Relaxed point defects in PoO2 (Pbca)

Each is one defect in a periodic cell, named by the atoms that it adds and removes. Nearby atoms may have rearranged, and its site needn't be the most stable one. Unless it was free, the lattice is the bulk crystal's, which may come from another functional.

One O vacancy (O63Po32, charge +2), loosely relaxed in r2SCAN:
95
Lattice="0 -11.7288 0 0 -5.8644 10.833 -11.4173 -5.8644 0" pbc="T T T"
O -9.342 -15.546 0.493
O -10.569 -12.621 0.479
O -4.893 -12.587 0.479
O -9.405 -9.672 0.452
O -3.649 -9.664 0.511
O -10.598 -6.775 0.505
O -4.893 -6.78 0.505
O -3.681 -3.813 0.52
Po -11.231 -16.761 1.47
Po -8.717 -13.779 1.504
Po -3.013 -13.791 1.502
Po -11.219 -10.827 1.465
Po -5.551 -10.838 1.472
Po -8.739 -7.937 1.464
Po -3.1 -7.878 1.475
Po -5.568 -4.967 1.516
O -7.113 -9.014 2.345
O -7.089 -14.87 2.367
O -7.11 -11.941 2.381
O -1.438 -11.917 2.355
O -1.362 -8.907 2.426
O -7.144 -6.067 2.388
O -1.331 -6.13 2.441
O -1.413 -3.158 2.36
O -9.992 -17.807 3.046
O -9.985 -14.813 3.028
O -9.936 -11.918 2.962
O -9.989 -9.021 3.032
O -4.26 -8.992 3.038
O -4.261 -6.079 3.013
O -4.273 -14.883 3.067
O -4.258 -11.903 3.054
Po -0.247 -7.866 3.791
Po -8.423 -16.735 3.94
Po -5.875 -13.801 3.925
Po -0.166 -13.814 3.928
Po -8.38 -10.859 3.91
Po -2.708 -10.887 3.942
Po -5.886 -7.928 3.912
Po -2.686 -5 3.942
O -6.511 -15.526 4.945
O -7.748 -12.621 4.918
O -2.066 -12.637 4.911
O -6.513 -9.664 4.926
O -2.046 -6.77 4.91
O -7.745 -6.749 4.93
O -0.816 -3.822 4.94
O -0.668 -9.476 5.067
O -10.594 -19.644 5.913
O -9.421 -16.744 5.899
O -3.668 -16.725 5.903
O -4.851 -13.77 5.932
O -9.422 -10.877 5.878
O -3.711 -10.886 5.885
O -4.88 -7.898 5.904
Po -8.716 -18.473 6.893
Po -5.542 -15.533 6.912
Po -8.676 -12.556 6.915
Po -3.09 -12.637 6.886
Po -11.256 -9.655 6.914
Po -5.548 -9.623 6.9
Po -3.03 -6.746 6.909
Po -11.38 -15.832 7.065
O -7.14 -11.543 7.727
O -1.375 -11.521 7.73
O -7.148 -8.558 7.746
O -7.155 -17.334 7.782
O -1.457 -14.466 7.778
O -7.15 -14.419 7.757
O -1.423 -8.655 7.826
O -1.368 -5.707 7.751
O -10.035 -14.492 8.296
O -10.055 -17.373 8.447
O -4.268 -17.371 8.441
O -10.017 -20.302 8.519
O -4.292 -14.444 8.494
O -9.935 -11.553 8.487
O -4.279 -11.541 8.463
O -4.301 -8.559 8.49
Po -5.88 -18.44 9.348
Po -8.395 -15.515 9.287
Po -0.161 -6.749 9.321
Po -2.684 -15.528 9.351
Po -0.166 -12.67 9.411
Po -5.852 -12.619 9.375
Po -2.732 -9.657 9.386
Po -8.402 -9.641 9.368
O -7.738 -19.619 10.325
O -6.542 -16.67 10.328
O -0.792 -16.729 10.322
O -7.791 -13.762 10.3
O -2.052 -13.77 10.344
O -6.506 -10.862 10.342
O -0.846 -10.891 10.35
O -2.05 -7.915 10.357

One O vacancy (O63Po32, charge +1, atomic moments summing to 0.6 μB), loosely relaxed in r2SCAN:
95
Lattice="0 -11.7288 0 0 -5.8644 10.833 -11.4173 -5.8644 0" pbc="T T T"
O -9.359 -15.558 0.497
O -10.564 -12.603 0.453
O -4.881 -12.613 0.476
O -9.371 -9.695 0.5
O -3.632 -9.673 0.516
O -10.587 -6.762 0.485
O -4.882 -6.77 0.485
O -3.668 -3.831 0.491
Po -11.235 -16.759 1.472
Po -8.722 -13.796 1.496
Po -3.012 -13.811 1.495
Po -11.217 -10.866 1.49
Po -5.541 -10.875 1.483
Po -8.721 -7.942 1.492
Po -3.063 -7.893 1.48
Po -5.55 -4.986 1.491
O -1.435 -11.946 2.346
O -7.109 -14.884 2.361
O -7.133 -11.957 2.361
O -7.116 -9.02 2.368
O -1.38 -8.937 2.408
O -7.133 -6.087 2.366
O -1.418 -3.175 2.368
O -1.326 -6.151 2.459
O -9.987 -17.823 3.04
O -10.002 -14.858 3.049
O -9.968 -11.96 3.012
O -4.296 -11.961 3.046
O -4.263 -8.993 3.039
O -4.259 -6.085 3.011
O -4.271 -14.899 3.059
O -9.987 -9.033 3.057
Po -8.403 -16.743 3.922
Po -5.864 -13.807 3.926
Po -0.167 -13.814 3.931
Po -8.39 -10.875 3.92
Po -2.705 -10.888 3.924
Po -5.881 -7.936 3.921
Po -0.241 -7.946 3.867
Po -2.681 -5.011 3.944
O -6.519 -15.546 4.94
O -7.741 -12.622 4.931
O -2.066 -12.634 4.908
O -6.52 -9.677 4.924
O -0.849 -9.681 4.939
O -7.745 -6.75 4.925
O -2.046 -6.781 4.93
O -0.824 -3.821 4.945
O -10.6 -19.638 5.906
O -9.405 -16.721 5.881
O -3.681 -16.719 5.895
O -4.871 -13.767 5.917
O -9.414 -10.866 5.881
O -3.698 -10.856 5.881
O -4.892 -7.907 5.911
Po -8.727 -18.444 6.902
Po -11.286 -15.57 6.923
Po -5.555 -15.513 6.91
Po -8.713 -12.578 6.908
Po -3.038 -12.587 6.892
Po -11.258 -9.644 6.916
Po -5.549 -9.635 6.903
Po -3.032 -6.728 6.922
O -7.169 -11.552 7.736
O -1.39 -11.472 7.715
O -7.13 -17.352 7.764
O -7.178 -14.42 7.753
O -1.448 -14.436 7.774
O -7.158 -8.574 7.76
O -1.441 -8.573 7.781
O -1.395 -5.661 7.751
O -9.999 -17.336 8.446
O -10.014 -20.29 8.507
O -4.269 -17.363 8.466
O -10.017 -14.428 8.506
O -4.302 -14.429 8.505
O -9.963 -11.531 8.463
O -4.283 -11.515 8.463
O -4.3 -8.567 8.479
Po -5.872 -18.442 9.34
Po -8.407 -15.512 9.343
Po -0.162 -12.578 9.344
Po -0.162 -6.736 9.334
Po -2.679 -15.503 9.352
Po -5.854 -12.615 9.36
Po -2.698 -9.655 9.351
Po -8.406 -9.641 9.355
O -7.744 -19.631 10.341
O -6.52 -16.697 10.341
O -0.799 -16.704 10.333
O -2.033 -13.755 10.343
O -6.513 -10.856 10.333
O -2.04 -7.916 10.35
O -7.736 -13.78 10.356
O -0.848 -10.86 10.363

One Po vacancy (O64Po31, charge -4), loosely relaxed in r2SCAN:
95
Lattice="0 -11.7288 0 0 -5.8644 10.833 -11.4173 -5.8644 0" pbc="T T T"
O -9.303 -15.551 0.444
O -10.593 -12.622 0.479
O -4.933 -12.579 0.491
O -9.318 -9.752 0.489
O -3.605 -9.746 0.504
O -10.599 -7.093 0.457
O -4.947 -6.805 0.476
O -3.677 -3.898 0.472
Po -8.864 -7.872 1.441
Po -8.749 -13.873 1.478
Po -2.982 -13.759 1.533
Po -11.242 -10.853 1.485
Po -5.561 -10.827 1.505
Po -2.997 -7.971 1.501
Po -5.553 -5.02 1.458
O -7.062 -14.875 2.278
O -1.41 -6.112 2.336
O -1.431 -3.204 2.31
O -7.173 -11.907 2.369
O -7.161 -9.029 2.415
O -7.136 -6.104 2.358
O -1.641 -12.202 2.481
O -1.516 -9.034 2.477
O -10.069 -9.054 2.94
O -10.007 -11.926 3.04
O -4.324 -9.026 2.986
O -4.253 -6.111 3.014
O -9.876 -14.875 3.115
O -4.248 -14.89 3.134
O -4.359 -11.915 3.064
O -9.887 -18.119 3.266
Po -2.607 -10.933 3.84
Po -8.478 -16.807 3.92
Po -5.89 -13.83 3.922
Po -0.135 -13.687 3.86
Po -8.401 -10.863 3.896
Po -0.153 -8.028 3.877
Po -5.91 -7.947 3.879
Po -2.676 -5.011 3.892
O -6.564 -15.521 4.929
O -7.767 -12.596 4.924
O -6.528 -9.69 4.93
O -0.764 -9.738 4.919
O -2.016 -6.76 4.898
O -0.835 -3.804 4.921
O -1.958 -12.575 5.042
O -7.627 -6.707 5.026
O -3.72 -16.723 5.824
O -10.568 -19.636 5.853
O -9.385 -16.713 5.903
O -10.629 -13.759 5.907
O -4.891 -13.756 5.879
O -9.403 -10.829 5.915
O -3.692 -10.846 5.921
O -4.838 -7.948 5.852
Po -11.304 -9.644 6.834
Po -8.698 -18.458 6.921
Po -11.268 -15.465 6.944
Po -5.528 -15.472 6.926
Po -8.74 -12.551 6.929
Po -3.011 -12.54 6.93
Po -5.526 -9.622 6.882
Po -2.966 -6.678 6.875
O -1.444 -5.51 7.601
O -7.166 -14.418 7.722
O -7.095 -11.509 7.718
O -7.124 -8.493 7.694
O -1.469 -8.547 7.738
O -7.143 -17.336 7.794
O -1.425 -14.393 7.756
O -1.427 -11.487 7.805
O -10.004 -20.253 8.502
O -9.978 -17.352 8.497
O -4.238 -17.355 8.469
O -10.001 -14.432 8.464
O -4.373 -14.405 8.481
O -4.325 -8.561 8.524
O -9.886 -11.478 8.581
O -4.247 -11.48 8.559
Po -8.404 -15.52 9.34
Po -5.864 -12.61 9.328
Po -5.868 -18.426 9.35
Po -2.575 -15.585 9.368
Po -0.145 -12.597 9.352
Po -8.426 -9.612 9.361
Po -2.727 -9.644 9.382
Po -0.109 -6.619 9.562
O -7.729 -19.551 10.304
O -6.516 -16.65 10.321
O -0.872 -16.597 10.252
O -7.764 -13.764 10.304
O -6.54 -10.844 10.349
O -0.819 -10.842 10.341
O -1.992 -13.798 10.355
O -2.059 -7.881 10.374

One Po vacancy (O64Po31, charge -3, atomic moments summing to 0.9 μB), loosely relaxed in r2SCAN:
95
Lattice="0 -11.7288 0 0 -5.8644 10.833 -11.4173 -5.8644 0" pbc="T T T"
O -9.312 -15.552 0.433
O -10.569 -7.072 0.447
O -10.593 -12.622 0.479
O -4.917 -12.575 0.495
O -9.322 -9.745 0.491
O -3.626 -9.743 0.488
O -4.941 -6.786 0.462
O -3.682 -3.877 0.463
Po -8.754 -13.878 1.477
Po -2.978 -13.755 1.533
Po -11.248 -10.857 1.487
Po -5.559 -10.834 1.508
Po -3.002 -7.966 1.498
Po -8.853 -7.884 1.453
Po -5.557 -5.011 1.452
O -7.067 -14.877 2.287
O -7.142 -6.111 2.34
O -1.414 -6.115 2.34
O -1.431 -3.205 2.308
O -7.169 -11.906 2.38
O -7.177 -9.006 2.395
O -1.647 -12.206 2.474
O -1.524 -9.03 2.478
O -10.061 -9.049 2.939
O -10.006 -11.931 3.041
O -4.331 -9.022 2.98
O -4.258 -6.102 3.008
O -9.883 -14.882 3.104
O -4.244 -14.877 3.122
O -4.364 -11.91 3.063
O -9.865 -18.138 3.25
Po -2.609 -10.931 3.84
Po -8.475 -16.804 3.918
Po -5.886 -13.826 3.922
Po -0.137 -13.686 3.858
Po -8.408 -10.869 3.902
Po -0.156 -8.031 3.876
Po -5.903 -7.931 3.889
Po -2.674 -5.008 3.894
O -6.555 -15.529 4.926
O -7.768 -12.601 4.933
O -6.527 -9.681 4.918
O -0.77 -9.736 4.924
O -2.015 -6.756 4.902
O -0.827 -3.805 4.913
O -1.954 -12.572 5.038
O -7.619 -6.702 5.024
O -3.716 -16.722 5.833
O -10.577 -19.632 5.852
O -9.386 -16.715 5.897
O -10.618 -13.764 5.905
O -4.899 -13.76 5.891
O -9.401 -10.835 5.923
O -3.687 -10.842 5.914
O -4.843 -7.937 5.854
Po -11.305 -9.646 6.828
Po -8.698 -18.457 6.918
Po -11.263 -15.464 6.943
Po -5.537 -15.485 6.912
Po -8.739 -12.563 6.926
Po -3.007 -12.537 6.921
Po -5.525 -9.623 6.877
Po -2.961 -6.679 6.878
O -1.43 -5.523 7.617
O -7.17 -14.426 7.725
O -7.101 -11.511 7.727
O -7.122 -8.499 7.703
O -1.454 -8.536 7.749
O -7.139 -17.342 7.797
O -1.439 -14.412 7.758
O -1.428 -11.486 7.804
O -10 -20.25 8.495
O -9.971 -17.35 8.5
O -4.219 -17.348 8.49
O -10.009 -14.424 8.483
O -4.366 -14.419 8.506
O -4.251 -11.479 8.55
O -4.317 -8.56 8.51
O -9.899 -11.472 8.599
Po -8.407 -15.522 9.346
Po -5.861 -12.607 9.325
Po -5.865 -18.428 9.354
Po -2.598 -15.579 9.363
Po -0.142 -12.596 9.354
Po -8.43 -9.615 9.353
Po -2.722 -9.64 9.377
Po -0.113 -6.62 9.563
O -7.717 -19.567 10.301
O -6.534 -16.668 10.334
O -0.909 -16.613 10.271
O -7.74 -13.764 10.325
O -6.559 -10.852 10.336
O -0.823 -10.849 10.345
O -1.996 -13.807 10.355
O -2.036 -7.873 10.374

One interstitial O atom (O65Po32, charge -2), loosely relaxed in r2SCAN:
97
Lattice="0 -11.7288 0 0 -5.8644 10.833 -11.4173 -5.8644 0" pbc="T T T"
O -4.258 -11.998 0.263
O -4.883 -6.698 0.427
O -9.353 -15.571 0.504
O -5.224 -14.274 0.54
O -10.626 -12.623 0.48
O -9.383 -9.68 0.496
O -3.808 -9.447 0.474
O -10.618 -6.739 0.474
O -3.36 -4.258 0.71
Po -5.462 -4.78 1.318
Po -3.257 -13.911 1.366
Po -11.264 -16.728 1.49
Po -8.76 -13.79 1.491
Po -11.266 -10.822 1.507
Po -5.495 -10.732 1.512
Po -8.728 -7.898 1.48
Po -3.07 -7.78 1.493
O -7.111 -8.972 2.33
O -7.093 -11.948 2.374
O -1.427 -11.933 2.384
O -1.493 -8.978 2.378
O -7.19 -6.062 2.362
O -1.375 -6.101 2.389
O -1.352 -3.173 2.388
O -7.239 -14.926 2.456
O -10.014 -17.791 2.987
O -10.046 -14.865 2.996
O -4.309 -11.978 3.027
O -9.987 -11.922 3.023
O -4.291 -8.941 3.019
O -4.281 -6.111 3.048
O -4.331 -14.992 3.145
O -9.964 -9.014 3.065
Po -8.365 -16.725 3.829
Po -0.223 -13.827 3.871
Po -8.375 -10.877 3.899
Po -2.688 -10.905 3.889
Po -0.244 -7.944 3.908
Po -5.887 -7.848 3.894
Po -2.728 -5.015 3.91
Po -5.9 -13.824 3.967
O -7.763 -12.636 4.918
O -2.067 -12.643 4.896
O -0.839 -9.714 4.907
O -6.532 -9.64 4.892
O -2.049 -6.776 4.905
O -7.743 -6.726 4.928
O -6.59 -15.562 4.977
O -0.852 -3.812 4.955
O -10.647 -19.634 5.947
O -3.697 -16.752 5.875
O -9.433 -16.716 5.888
O -10.645 -13.804 5.925
O -4.941 -13.794 5.922
O -9.391 -10.867 5.891
O -3.692 -10.878 5.885
O -4.917 -7.892 5.893
Po -8.677 -18.39 6.9
Po -11.213 -15.571 6.889
Po -5.613 -15.619 6.94
Po -8.75 -12.597 6.9
Po -3.073 -12.63 6.874
Po -11.283 -9.631 6.892
Po -5.576 -9.646 6.881
Po -3.062 -6.754 6.905
O -7.152 -17.274 7.714
O -7.157 -11.528 7.747
O -7.141 -14.463 7.813
O -1.495 -14.494 7.792
O -1.478 -11.543 7.79
O -1.444 -8.684 7.83
O -7.159 -8.582 7.771
O -1.445 -5.695 7.79
O -4.314 -17.449 8.37
O -4.304 -11.567 8.409
O -10.06 -20.324 8.532
O -9.962 -17.364 8.508
O -9.981 -14.51 8.466
O -4.33 -14.46 8.503
O -10.02 -11.573 8.474
O -4.288 -8.631 8.452
Po -5.88 -12.625 9.33
Po -0.139 -12.615 9.349
Po -2.632 -9.789 9.295
Po -8.412 -9.622 9.33
Po -0.206 -6.728 9.334
Po -8.388 -15.584 9.367
Po -2.739 -15.509 9.394
Po -5.62 -18.633 9.663
O -7.837 -19.604 10.304
O -0.848 -16.726 10.33
O -2.021 -13.759 10.341
O -6.481 -10.795 10.253
O -0.781 -10.817 10.294
O -2.176 -8.024 10.323
O -7.747 -13.781 10.352
O -6.559 -16.831 10.477

One interstitial Po atom (O64Po33, charge +6), loosely relaxed in r2SCAN:
97
Lattice="0 -11.7288 0 0 -5.8644 10.833 -11.4173 -5.8644 0" pbc="T T T"
Po -5.715 -14.663 0
O -9.562 -15.408 0.381
O -5.036 -12.766 0.366
O -9.385 -9.699 0.438
O -10.528 -12.608 0.472
O -3.593 -9.762 0.531
O -10.525 -6.722 0.451
O -4.92 -7.007 0.564
O -3.874 -3.714 0.557
Po -11.277 -16.715 1.454
Po -8.946 -13.703 1.455
Po -11.23 -10.826 1.55
Po -8.726 -7.966 1.465
Po -2.944 -8.04 1.5
Po -2.811 -13.647 1.605
Po -5.638 -10.71 1.569
Po -5.433 -5.447 1.803
O -6.614 -14.808 1.869
O -1.41 -12.045 2.339
O -7.058 -9.128 2.295
O -7.139 -11.907 2.404
O -1.333 -9.083 2.36
O -7.192 -6.241 2.406
O -1.368 -6.083 2.409
O -1.373 -3.165 2.367
O -9.91 -14.826 3
O -9.94 -12.006 2.954
O -4.296 -11.968 3.034
O -10.025 -9.074 3.006
O -10.015 -17.843 3.067
O -4.365 -9.173 3.075
O -4.011 -14.757 3.239
O -4.266 -6.317 3.331
Po -5.704 -13.696 3.846
Po -0.105 -13.734 3.941
Po -8.389 -10.875 3.948
Po -8.471 -16.798 3.972
Po -2.709 -10.849 4.004
Po -0.17 -7.916 3.957
Po -2.586 -4.921 3.979
Po -5.843 -8.042 4.097
O -6.463 -15.506 4.804
O -7.739 -12.618 4.938
O -7.855 -6.825 4.925
O -0.862 -3.791 4.928
O -1.954 -12.569 4.952
O -6.519 -9.851 4.989
O -0.862 -9.648 4.95
O -1.89 -6.689 5.016
O -9.53 -16.771 5.817
O -4.902 -13.606 5.842
O -10.559 -19.666 5.907
O -3.568 -16.638 5.909
O -10.558 -13.811 5.886
O -9.466 -10.89 5.885
O -3.682 -10.838 5.897
O -4.962 -7.951 6.033
Po -5.58 -15.416 6.738
Po -8.714 -12.611 6.831
Po -8.835 -18.54 6.855
Po -11.25 -15.544 6.876
Po -3.033 -12.582 6.887
Po -11.319 -9.722 6.891
Po -2.95 -6.661 6.862
Po -5.72 -9.76 6.989
O -7.15 -17.14 7.5
O -7.421 -8.709 7.588
O -1.4 -14.385 7.826
O -7.055 -14.284 7.759
O -7.126 -11.494 7.807
O -1.505 -8.634 7.837
O -1.408 -5.615 7.769
O -1.484 -11.449 7.881
O -10.05 -17.376 8.429
O -4.227 -17.221 8.429
O -4.285 -11.55 8.429
O -10.052 -20.294 8.47
O -10.087 -14.376 8.478
O -4.361 -14.327 8.537
O -10.01 -11.415 8.496
Po -5.989 -18.005 9.031
O -4.826 -8.647 8.961
Po -8.613 -9.815 9.229
Po -8.479 -15.419 9.335
Po -5.784 -12.748 9.265
Po -0.187 -12.633 9.289
Po -2.694 -15.491 9.368
Po -2.471 -9.761 9.375
Po -0.146 -6.744 9.382
O -7.552 -19.74 10.274
O -6.494 -16.443 10.273
O -7.832 -13.695 10.303
O -0.898 -16.736 10.383
O -2.033 -13.761 10.398
O -0.896 -10.849 10.36
O -6.389 -10.695 10.47
O -1.858 -8.054 10.455

One interstitial Po atom (O64Po33, charge +4), loosely relaxed in r2SCAN:
97
Lattice="0 -11.7288 0 0 -5.8644 10.833 -11.4173 -5.8644 0" pbc="T T T"
O -9.582 -15.483 0.43
O -10.535 -12.658 0.527
O -5.009 -12.647 0.452
O -3.651 -9.771 0.505
O -9.392 -9.703 0.454
O -10.601 -6.76 0.486
O -3.876 -3.689 0.491
O -4.946 -7.02 0.599
Po -8.913 -13.724 1.431
Po -11.304 -16.728 1.49
Po -11.273 -10.875 1.543
Po -5.606 -10.822 1.53
Po -2.992 -8.059 1.505
Po -8.743 -7.984 1.497
Po -2.865 -13.685 1.584
O -6.68 -14.851 1.815
Po -5.46 -5.404 1.779
O -7.131 -9.117 2.333
O -1.379 -9.126 2.348
O -1.375 -3.174 2.314
O -1.461 -12.037 2.373
O -7.2 -11.948 2.352
O -7.195 -6.217 2.431
O -1.419 -6.122 2.371
O -10.004 -9.052 3.047
O -10.033 -17.879 3.098
O -9.977 -14.944 3.072
O -9.996 -12.029 3.062
O -4.335 -11.971 3.069
O -4.348 -9.161 3.082
O -4.076 -14.804 3.193
O -4.254 -6.304 3.296
Po -5.754 -13.749 3.841
Po -0.128 -13.762 3.93
Po -8.41 -10.893 3.945
Po -0.14 -7.973 3.944
Po -8.494 -16.806 3.988
Po -2.714 -10.861 4.008
Po -5.893 -8.065 4.032
Po -2.626 -4.981 3.971
O -6.482 -15.531 4.786
O -7.854 -6.829 4.949
O -0.843 -3.823 4.901
O -7.72 -12.608 4.977
O -2.009 -12.599 4.973
O -6.562 -9.794 5
O -0.873 -9.7 4.958
O -1.923 -6.706 5.015
O -4.914 -13.631 5.811
O -10.596 -19.665 5.905
O -9.514 -16.796 5.867
O -3.605 -16.648 5.891
O -10.577 -13.828 5.882
O -9.414 -10.841 5.93
O -3.657 -10.811 5.944
O -4.931 -7.952 5.96
Po -5.57 -15.401 6.769
Po -8.857 -18.551 6.881
Po -11.289 -15.534 6.897
Po -8.698 -12.596 6.877
Po -3.03 -12.585 6.922
Po -11.336 -9.734 6.876
Po -2.979 -6.694 6.865
Po -5.587 -9.691 6.988
O -7.181 -17.203 7.565
O -7.132 -14.329 7.712
O -1.444 -14.411 7.782
O -7.179 -8.607 7.849
O -1.52 -8.594 7.766
O -1.444 -5.617 7.785
O -7.157 -11.506 7.874
O -1.449 -11.496 7.852
O -10.067 -20.33 8.415
O -10.041 -17.402 8.435
O -4.304 -17.203 8.371
O -4.331 -14.364 8.44
O -10.106 -14.385 8.491
O -4.294 -11.511 8.505
O -10.017 -11.409 8.541
O -4.334 -8.602 8.599
Po -6.005 -18.034 9.043
Po -2.723 -15.492 9.327
Po -8.496 -15.424 9.337
Po -5.865 -12.658 9.338
Po -0.214 -12.599 9.327
Po -8.651 -9.773 9.282
Po -2.624 -9.651 9.32
Po -0.174 -6.722 9.405
O -7.914 -19.568 10.333
O -6.501 -16.461 10.252
O -7.844 -13.7 10.297
O -0.896 -16.718 10.399
O -2.092 -13.766 10.364
O -0.817 -10.895 10.404
O -1.956 -7.958 10.403
O -6.45 -10.888 10.507
Po -5.807 -20.494 10.759

One interstitial Po atom (O64Po33, charge +5, atomic moments summing to 0.9 μB), loosely relaxed in r2SCAN:
97
Lattice="0 -11.7288 0 0 -5.8644 10.833 -11.4173 -5.8644 0" pbc="T T T"
Po -5.711 -2.934 0.002
O -9.547 -15.442 0.4
O -5.017 -12.658 0.394
O -10.532 -12.607 0.47
O -3.605 -9.761 0.526
O -9.37 -9.702 0.451
O -10.541 -6.733 0.454
O -3.751 -3.764 0.541
O -4.93 -7.005 0.582
Po -11.277 -16.727 1.455
Po -8.896 -13.731 1.453
Po -11.226 -10.853 1.537
Po -5.601 -10.778 1.534
Po -8.718 -7.978 1.485
Po -2.951 -8.042 1.504
Po -2.81 -13.674 1.593
Po -5.438 -5.429 1.799
O -6.763 -14.819 1.951
O -1.416 -12.042 2.34
O -7.086 -9.12 2.331
O -1.337 -9.089 2.35
O -7.15 -11.926 2.373
O -7.17 -6.242 2.43
O -1.378 -6.091 2.398
O -1.365 -3.159 2.372
O -9.907 -14.857 3.032
O -9.958 -11.998 2.984
O -4.299 -11.959 3.019
O -10.01 -9.064 3.026
O -10.008 -17.852 3.074
O -4.332 -9.153 3.093
O -4.089 -14.798 3.168
O -4.255 -6.292 3.3
Po -5.759 -13.732 3.837
Po -0.104 -13.738 3.944
Po -8.388 -10.875 3.937
Po -0.148 -7.933 3.945
Po -8.47 -16.791 3.979
Po -2.713 -10.858 3.993
Po -2.589 -4.933 3.966
Po -5.857 -8.061 4.07
O -6.482 -15.505 4.82
O -7.742 -12.622 4.934
O -1.988 -12.595 4.942
O -0.853 -9.66 4.946
O -7.844 -6.818 4.942
O -0.85 -3.799 4.923
O -6.527 -9.831 4.999
O -1.906 -6.692 4.999
O -9.515 -16.766 5.834
O -4.894 -13.628 5.836
O -10.572 -19.659 5.912
O -3.579 -16.64 5.892
O -10.569 -13.798 5.888
O -9.433 -10.864 5.892
O -3.681 -10.837 5.899
O -4.941 -7.953 6.016
Po -5.565 -15.397 6.764
Po -8.71 -12.601 6.842
Po -8.832 -18.526 6.868
Po -11.273 -15.525 6.888
Po -3.035 -12.582 6.897
Po -11.319 -9.72 6.89
Po -2.951 -6.666 6.854
Po -5.664 -9.726 6.999
O -7.167 -17.166 7.535
O -7.089 -14.305 7.742
O -7.338 -8.661 7.661
O -1.413 -14.394 7.807
O -7.122 -11.499 7.815
O -1.464 -11.459 7.85
O -1.513 -8.601 7.803
O -1.413 -5.607 7.76
O -10.044 -17.366 8.437
O -4.25 -17.218 8.405
O -10.059 -20.298 8.465
O -10.083 -14.369 8.483
O -4.335 -14.339 8.504
O -4.272 -11.533 8.462
O -10.006 -11.416 8.494
O -4.669 -8.639 8.889
Po -5.984 -18.03 9.036
Po -8.612 -9.785 9.241
Po -2.705 -15.48 9.349
Po -8.47 -15.416 9.33
Po -5.822 -12.68 9.301
Po -0.194 -12.605 9.298
Po -2.524 -9.729 9.381
Po -0.145 -6.732 9.379
O -7.666 -19.697 10.293
O -6.491 -16.453 10.253
O -7.817 -13.697 10.308
O -0.881 -16.726 10.38
O -2.053 -13.756 10.384
O -6.406 -10.802 10.44
O -0.892 -10.85 10.363
O -1.873 -8.016 10.434

One interstitial Po atom (O64Po33, charge +3, atomic moments summing to 0.7 μB), loosely relaxed in r2SCAN:
97
Lattice="0 -11.7288 0 0 -5.8644 10.833 -11.4173 -5.8644 0" pbc="T T T"
Po -5.759 -14.668 0.038
O -4.971 -12.613 0.4
O -9.396 -9.696 0.448
O -3.663 -3.785 0.405
O -9.543 -15.534 0.453
O -10.627 -12.631 0.483
O -3.65 -9.762 0.507
O -10.598 -6.773 0.482
O -4.944 -6.981 0.584
Po -11.296 -16.747 1.474
Po -8.868 -13.801 1.533
Po -2.844 -13.713 1.542
Po -11.284 -10.898 1.504
Po -5.608 -10.824 1.514
Po -8.745 -7.987 1.49
Po -2.981 -8.047 1.498
Po -5.476 -5.387 1.775
O -7.124 -14.879 2.22
O -7.183 -11.974 2.336
O -1.468 -12.05 2.34
O -7.136 -9.124 2.33
O -1.386 -9.115 2.344
O -7.179 -6.24 2.446
O -1.454 -6.102 2.361
O -1.384 -3.164 2.353
O -4.317 -11.975 3.022
O -10.025 -17.87 3.088
O -9.993 -14.958 3.109
O -4.219 -14.876 3.052
O -10.027 -12.006 3.068
O -4.339 -9.153 3.089
O -9.99 -9.045 3.067
O -4.273 -6.26 3.271
Po -5.845 -13.788 3.851
Po -0.121 -13.764 3.942
Po -8.431 -10.894 3.937
Po -8.481 -16.776 3.976
Po -2.751 -10.882 3.968
Po -5.903 -8.069 4.024
Po -0.168 -7.958 3.952
Po -2.638 -4.959 3.968
O -6.51 -15.531 4.87
O -7.747 -12.631 4.947
O -2.046 -12.624 4.945
O -0.841 -3.824 4.914
O -6.565 -9.792 4.995
O -0.881 -9.672 4.968
O -7.831 -6.819 4.957
O -1.945 -6.695 4.985
O -4.886 -13.685 5.834
O -10.607 -19.656 5.914
O -9.489 -16.766 5.86
O -3.613 -16.651 5.892
O -10.572 -13.794 5.868
O -9.411 -10.845 5.906
O -3.708 -10.831 5.904
O -4.93 -7.944 5.945
Po -5.551 -15.411 6.809
Po -8.807 -18.518 6.88
Po -11.285 -15.51 6.89
Po -8.707 -12.593 6.878
Po -3.028 -12.57 6.908
Po -11.334 -9.703 6.889
Po -2.969 -6.7 6.873
Po -5.597 -9.666 6.99
O -7.173 -17.227 7.583
O -7.119 -14.326 7.732
O -1.45 -8.508 7.73
O -1.468 -14.42 7.757
O -7.146 -11.496 7.839
O -1.431 -11.461 7.773
O -7.233 -8.571 7.769
O -1.428 -5.61 7.772
O -4.269 -17.243 8.401
O -10.074 -20.304 8.476
O -10.002 -17.362 8.486
O -10.058 -14.365 8.477
O -4.318 -14.363 8.486
O -4.281 -11.486 8.519
O -9.98 -11.41 8.527
O -4.313 -8.566 8.559
Po -5.969 -18.112 9.072
Po -2.717 -15.488 9.334
Po -8.47 -15.437 9.329
Po -5.87 -12.637 9.331
Po -0.182 -12.564 9.332
Po -8.627 -9.764 9.292
Po -2.611 -9.657 9.3
Po -0.168 -6.731 9.378
O -6.511 -16.512 10.263
O -7.808 -13.712 10.316
O -7.788 -19.66 10.437
O -0.869 -16.721 10.379
O -2.066 -13.773 10.375
O -0.844 -10.84 10.36
O -1.923 -7.919 10.368
O -6.512 -10.893 10.47
